Relaxed crystal structures

CaSiTeO6 (P312), relaxed in SCAN:
{"group": "P312", "cell": {"a": 4.913, "c": 5.06}, "sites": [["Ca", "1a", 0, 0, 0], ["Si", "1d", "1/3", "2/3", 0.5], ["Te", "1f", "2/3", "1/3", 0.5], ["O", "6l", 0.0193, 0.3848, 0.704]]}
